Relaxed structures: P213 FeSi(100) on P4/nmm Bi2OS2(001)

4 cells of FeSi(100) on 5 of Bi2OS2(001), with [001] along [120]; the film is strained by +0.4% and +0.4% in the plane and −0.1% along its normal. The learned potential PET-MAD placed the film on the substrate, for up to three pairs of terminations. DFT then relaxed up to 6 Å on each side of the interface, with the rest of the substrate held and the rest of the film rigid, and the same atoms of each slab alone.

The interface (40 Bi, 88 Fe, 20 O, 40 S and 88 Si atoms), relaxed in r2SCAN+rVV10:
276
Lattice="3.9508 7.9017 0 -7.9017 3.9508 0 0 0 64" pbc="T T F"
S -3.947 1.98 6.903
S 0.004 1.979 6.903
S -3.947 5.93 6.903
S 0.004 5.93 6.903
S -3.947 9.881 6.903
Bi -5.934 3.952 7.246
Bi -1.984 3.952 7.246
Bi 1.967 3.952 7.246
Bi -1.984 7.903 7.246
Bi 1.967 7.903 7.246
S -5.926 3.952 9.732
S -1.975 3.952 9.732
S 1.976 3.952 9.732
S -1.975 7.903 9.732
S 1.976 7.903 9.732
Bi -3.951 1.975 11.066
Bi 0 1.975 11.066
Bi -3.951 5.926 11.066
Bi 0 5.926 11.066
Bi -3.951 9.877 11.066
O 0 0 12.321
O -1.975 1.975 12.321
O -3.951 3.951 12.321
O 0 3.951 12.321
O -5.926 5.926 12.321
O -1.975 5.926 12.321
O 1.975 5.926 12.321
O -3.951 7.902 12.321
O 0 7.902 12.321
O -1.975 9.877 12.321
Bi -5.926 3.951 13.576
Bi -1.975 3.951 13.576
Bi 1.975 3.951 13.576
Bi -1.975 7.902 13.576
Bi 1.975 7.902 13.576
S -3.951 1.975 14.927
S 0 1.975 14.927
S -3.951 5.926 14.927
S 0 5.926 14.927
S -3.951 9.877 14.927
Bi -3.951 1.975 17.431
Bi 0 1.975 17.431
Bi -3.951 5.926 17.431
Bi 0 5.926 17.431
Bi -3.951 9.877 17.431
S -5.926 3.951 17.792
S -1.975 3.951 17.792
S 1.975 3.951 17.792
S -1.975 7.902 17.792
S 1.975 7.902 17.792
S -3.951 1.975 20.77
S 0 1.975 20.77
S -3.951 5.926 20.77
S 0 5.926 20.77
S -3.951 9.877 20.77
Bi -5.926 3.951 21.131
Bi -1.975 3.951 21.131
Bi 1.975 3.951 21.131
Bi -1.975 7.902 21.131
Bi 1.975 7.902 21.131
S -5.926 3.951 23.635
S -1.975 3.951 23.635
S 1.975 3.951 23.635
S -1.975 7.902 23.635
S 1.975 7.902 23.635
Bi -3.951 1.975 24.986
Bi 0 1.975 24.986
Bi -3.951 5.926 24.986
Bi 0 5.926 24.986
Bi -3.951 9.877 24.986
O 0 0 26.241
O -1.975 1.975 26.241
O -3.951 3.951 26.241
O 0 3.951 26.241
O -5.926 5.926 26.241
O -1.975 5.926 26.241
O 1.975 5.926 26.241
O -3.951 7.902 26.241
O 0 7.902 26.241
O -1.975 9.877 26.241
Bi -5.926 3.951 27.496
Bi -1.975 3.951 27.496
Bi 1.975 3.951 27.496
Bi -1.975 7.902 27.496
Bi 1.975 7.902 27.496
S -3.809 1.968 28.89
S -4.072 5.944 28.996
S 0.081 5.959 28.986
S -4.022 9.866 28.983
S 0.113 1.915 29.144
Bi 1.954 6.233 30.671
Bi -2.103 1.572 30.756
Bi -5.702 5.706 30.985
S 0.843 3.882 32.269
S -4.215 2.913 32.381
S -3.719 7.148 32.534
Bi -2.844 9.772 32.508
S 0.076 0.471 32.6
Bi -1.904 4.498 32.612
S 0.956 7.455 33.33
Fe 0.92 4.294 34.328
Fe -2.907 6.277 34.368
Si -4.646 7.99 34.438
Fe 2.737 8.31 34.411
Fe -1.083 10.33 34.394
Si -2.662 2.227 34.541
Si -6.595 4.202 34.496
Si -0.621 6.16 34.589
Si 0.058 2.346 35.219
Si -3.928 4.367 35.215
Si 2.066 6.181 35.195
Si -1.89 8.277 35.202
Fe -1.614 4.136 35.326
Fe -3.582 10.059 35.288
Fe -5.574 6.083 35.387
Fe 0.409 8.133 35.398
Fe -3.655 7.676 36.539
Fe -1.687 1.77 36.587
Fe -5.669 3.731 36.601
Fe 0.316 5.695 36.578
Si -2.163 5.91 36.65
Si 3.731 7.894 36.61
Si -0.228 9.905 36.634
Si 1.783 3.92 36.651
Si -2.796 9.612 37.42
Si -0.817 3.692 37.45
Fe -3.117 3.821 37.545
Si -4.781 5.659 37.455
Fe 2.823 5.784 37.535
Si 1.171 7.616 37.471
Fe -1.132 7.776 37.536
Fe 0.816 1.839 37.56
Fe -3.018 6.239 38.742
Fe 2.91 8.208 38.749
Si -2.534 2.063 38.839
Si -6.487 4.034 38.837
Fe 0.935 4.263 38.752
Si -0.554 6.016 38.836
Si -4.499 7.987 38.829
Fe -1.049 10.182 38.752
Si 0.074 2.329 39.638
Si -3.877 4.304 39.638
Si 2.05 6.28 39.638
Si -1.901 8.255 39.638
Fe -1.584 4.169 39.733
Fe -5.534 6.145 39.733
Fe 0.392 8.12 39.733
Fe -3.559 10.096 39.733
Fe -1.676 1.745 40.937
Fe -5.627 3.72 40.937
Fe 0.3 5.696 40.937
Fe -3.651 7.671 40.937
Si 1.782 3.944 41.032
Si -2.169 5.919 41.032
Si 3.758 7.894 41.032
Si -0.193 9.87 41.032
Si -0.82 3.676 41.833
Si -4.771 5.651 41.833
Si 1.155 7.627 41.833
Si -2.796 9.602 41.833
Fe 0.838 1.836 41.928
Fe -3.113 3.812 41.928
Fe 2.813 5.787 41.928
Fe -1.137 7.762 41.928
Fe 0.931 4.26 43.133
Fe -3.02 6.235 43.133
Fe 2.906 8.211 43.133
Fe -1.045 10.186 43.133
Si -2.527 2.062 43.228
Si -6.478 4.037 43.228
Si -0.551 6.013 43.228
Si -4.502 7.988 43.228
Si 0.074 2.329 44.03
Si -3.877 4.304 44.03
Si 2.05 6.28 44.03
Si -1.901 8.255 44.03
Fe -1.584 4.169 44.125
Fe -5.534 6.145 44.125
Fe 0.392 8.12 44.125
Fe -3.559 10.096 44.125
Fe -1.676 1.745 45.329
Fe -5.627 3.72 45.329
Fe 0.3 5.696 45.329
Fe -3.651 7.671 45.329
Si 1.782 3.944 45.424
Si -2.169 5.919 45.424
Si 3.758 7.894 45.424
Si -0.193 9.87 45.424
Si -0.82 3.676 46.225
Si -4.771 5.651 46.225
Si 1.155 7.627 46.225
Si -2.796 9.602 46.225
Fe 0.838 1.836 46.321
Fe -3.113 3.812 46.321
Fe 2.813 5.787 46.321
Fe -1.137 7.762 46.321
Fe 0.931 4.26 47.525
Fe -3.02 6.235 47.525
Fe 2.906 8.211 47.525
Fe -1.045 10.186 47.525
Si -2.527 2.062 47.62
Si -6.478 4.037 47.62
Si -0.551 6.013 47.62
Si -4.502 7.988 47.62
Si 0.074 2.329 48.423
Si -3.877 4.304 48.423
Si 2.05 6.28 48.423
Si -1.901 8.255 48.423
Fe -1.584 4.169 48.517
Fe -5.534 6.145 48.517
Fe 0.392 8.12 48.517
Fe -3.559 10.096 48.517
Fe -1.676 1.745 49.722
Fe -5.627 3.72 49.722
Fe 0.3 5.696 49.722
Fe -3.651 7.671 49.722
Si 1.782 3.944 49.816
Si -2.169 5.919 49.816
Si 3.758 7.894 49.816
Si -0.193 9.87 49.816
Si -0.82 3.676 50.617
Si -4.771 5.651 50.617
Si 1.155 7.627 50.617
Si -2.796 9.602 50.617
Fe 0.838 1.836 50.713
Fe -3.113 3.812 50.713
Fe 2.813 5.787 50.713
Fe -1.137 7.762 50.713
Fe 0.931 4.26 51.917
Fe -3.02 6.235 51.917
Fe 2.906 8.211 51.917
Fe -1.045 10.186 51.917
Si -2.527 2.062 52.013
Si -6.478 4.037 52.013
Si -0.551 6.013 52.013
Si -4.502 7.988 52.013
Si 0.07 2.331 52.805
Si -3.881 4.307 52.805
Si 2.046 6.282 52.805
Si -1.905 8.258 52.805
Fe -1.581 4.165 52.902
Fe -5.532 6.141 52.902
Fe 0.394 8.116 52.902
Fe -3.557 10.092 52.902
Fe -1.679 1.746 54.097
Fe -5.63 3.721 54.097
Fe 0.296 5.696 54.097
Fe -3.655 7.672 54.097
Si 1.782 3.941 54.188
Si -2.169 5.917 54.188
Si 3.758 7.892 54.188
Si -0.193 9.868 54.188
Fe 0.82 1.838 55.047
Si -0.813 3.679 55.01
Fe -3.13 3.813 55.047
Si -4.764 5.655 55.01
Fe 2.796 5.789 55.047
Si 1.162 7.63 55.01
Fe -1.155 7.764 55.047
Si -2.789 9.606 55.01
Fe 0.981 4.281 56.277
Fe -2.97 6.256 56.277
Fe 2.957 8.232 56.277
Fe -0.994 10.207 56.277
Si -2.526 2.065 56.489
Si -6.477 4.04 56.489
Si -0.551 6.016 56.489
Si -4.502 7.991 56.489
Si -0.033 2.372 57.145
Fe -1.633 4.094 57.113
Si -3.984 4.347 57.145
Fe -5.584 6.069 57.113
Si 1.942 6.322 57.145
Fe 0.343 8.045 57.113
Si -2.009 8.298 57.145
Fe -3.608 10.02 57.113

The strained slab of P213 FeSi(100) alone (88 Fe and 88 Si atoms), relaxed in r2SCAN+rVV10:
176
Lattice="3.9508 7.9017 0 -7.9017 3.9508 0 0 0 35.84" pbc="T T F"
Si -2.595 2.062 6.578
Si -6.545 4.038 6.578
Fe 0.99 4.302 6.605
Si -0.619 6.013 6.578
Fe -2.961 6.277 6.605
Si -4.57 7.988 6.578
Fe 2.965 8.252 6.605
Fe -0.985 10.228 6.605
Si 0.058 2.309 7.256
Si -3.893 4.285 7.256
Si 2.033 6.26 7.256
Si -1.918 8.235 7.256
Fe -1.59 4.112 7.452
Fe -5.541 6.088 7.452
Fe 0.385 8.063 7.452
Fe -3.566 10.038 7.452
Fe -1.676 1.742 8.688
Fe -5.627 3.717 8.688
Si 1.801 3.922 8.735
Fe 0.3 5.692 8.688
Si -2.15 5.898 8.735
Fe -3.651 7.668 8.688
Si 3.776 7.873 8.735
Si -0.175 9.849 8.735
Si -0.813 3.671 9.538
Si -4.764 5.647 9.538
Si 1.163 7.622 9.538
Si -2.788 9.597 9.538
Fe 0.84 1.825 9.643
Fe -3.111 3.8 9.643
Fe 2.815 5.776 9.643
Fe -1.135 7.751 9.643
Fe 0.934 4.242 10.847
Fe -3.016 6.218 10.847
Fe 2.91 8.193 10.847
Fe -1.041 10.169 10.847
Si -2.532 2.047 10.932
Si -6.482 4.022 10.932
Si -0.556 5.998 10.932
Si -4.507 7.973 10.932
Si 0.076 2.311 11.735
Si -3.875 4.287 11.735
Si 2.051 6.262 11.735
Si -1.899 8.238 11.735
Fe -1.582 4.152 11.829
Fe -5.533 6.127 11.829
Fe 0.394 8.103 11.829
Fe -3.557 10.078 11.829
Fe -1.674 1.728 13.034
Fe -5.625 3.703 13.034
Fe 0.301 5.678 13.034
Fe -3.649 7.654 13.034
Si 1.784 3.926 13.129
Si -2.167 5.901 13.129
Si 3.759 7.877 13.129
Si -0.191 9.852 13.129
Si -0.818 3.658 13.929
Si -4.769 5.634 13.929
Si 1.157 7.609 13.929
Si -2.794 9.584 13.929
Fe 0.84 1.818 14.025
Fe -3.111 3.794 14.025
Fe 2.815 5.769 14.025
Fe -1.136 7.745 14.025
Fe 0.933 4.242 15.229
Fe -3.018 6.218 15.229
Fe 2.908 8.193 15.229
Fe -1.043 10.169 15.229
Si -2.525 2.044 15.325
Si -6.476 4.02 15.325
Si -0.55 5.995 15.325
Si -4.5 7.97 15.325
Si 0.076 2.311 16.127
Si -3.875 4.287 16.127
Si 2.051 6.262 16.127
Si -1.899 8.238 16.127
Fe -1.582 4.152 16.221
Fe -5.533 6.127 16.221
Fe 0.394 8.103 16.221
Fe -3.557 10.078 16.221
Fe -1.674 1.728 17.426
Fe -5.625 3.703 17.426
Fe 0.301 5.678 17.426
Fe -3.649 7.654 17.426
Si 1.784 3.926 17.521
Si -2.167 5.901 17.521
Si 3.759 7.877 17.521
Si -0.191 9.852 17.521
Si -0.818 3.658 18.322
Si -4.769 5.634 18.322
Si 1.157 7.609 18.322
Si -2.794 9.584 18.322
Fe 0.84 1.818 18.417
Fe -3.111 3.794 18.417
Fe 2.815 5.769 18.417
Fe -1.136 7.745 18.417
Fe 0.933 4.242 19.621
Fe -3.018 6.218 19.621
Fe 2.908 8.193 19.621
Fe -1.043 10.169 19.621
Si -2.525 2.044 19.717
Si -6.476 4.02 19.717
Si -0.55 5.995 19.717
Si -4.5 7.97 19.717
Si 0.076 2.311 20.519
Si -3.875 4.287 20.519
Si 2.051 6.262 20.519
Si -1.899 8.238 20.519
Fe -1.582 4.152 20.613
Fe -5.533 6.127 20.613
Fe 0.394 8.103 20.613
Fe -3.557 10.078 20.613
Fe -1.674 1.728 21.818
Fe -5.625 3.703 21.818
Fe 0.301 5.678 21.818
Fe -3.649 7.654 21.818
Si 1.784 3.926 21.913
Si -2.167 5.901 21.913
Si 3.759 7.877 21.913
Si -0.191 9.852 21.913
Si -0.818 3.658 22.714
Si -4.769 5.634 22.714
Si 1.157 7.609 22.714
Si -2.794 9.584 22.714
Fe 0.84 1.818 22.809
Fe -3.111 3.794 22.809
Fe 2.815 5.769 22.809
Fe -1.136 7.745 22.809
Fe 0.933 4.242 24.013
Fe -3.018 6.218 24.013
Fe 2.908 8.193 24.013
Fe -1.043 10.169 24.013
Si -2.525 2.044 24.109
Si -6.476 4.02 24.109
Si -0.55 5.995 24.109
Si -4.5 7.97 24.109
Si 0.072 2.314 24.901
Si -3.879 4.289 24.901
Si 2.047 6.264 24.901
Si -1.903 8.24 24.901
Fe -1.579 4.148 24.998
Fe -5.53 6.123 24.998
Fe 0.396 8.099 24.998
Fe -3.555 10.074 24.998
Fe -1.677 1.728 26.193
Fe -5.628 3.703 26.193
Fe 0.298 5.679 26.193
Fe -3.653 7.654 26.193
Si 1.784 3.924 26.285
Si -2.167 5.899 26.285
Si 3.759 7.875 26.285
Si -0.191 9.85 26.285
Fe 0.822 1.82 27.144
Si -0.812 3.662 27.106
Fe -3.129 3.796 27.144
Si -4.762 5.637 27.106
Fe 2.798 5.771 27.144
Si 1.164 7.613 27.106
Fe -1.153 7.746 27.144
Si -2.787 9.588 27.106
Fe 0.983 4.263 28.374
Fe -2.968 6.239 28.374
Fe 2.958 8.214 28.374
Fe -0.992 10.189 28.374
Si -2.525 2.047 28.585
Si -6.476 4.023 28.585
Si -0.549 5.998 28.585
Si -4.5 7.973 28.585
Si -0.031 2.354 29.242
Fe -1.631 4.076 29.21
Si -3.982 4.33 29.242
Fe -5.582 6.052 29.21
Si 1.944 6.305 29.242
Fe 0.344 8.027 29.21
Si -2.007 8.28 29.242
Fe -3.606 10.003 29.21
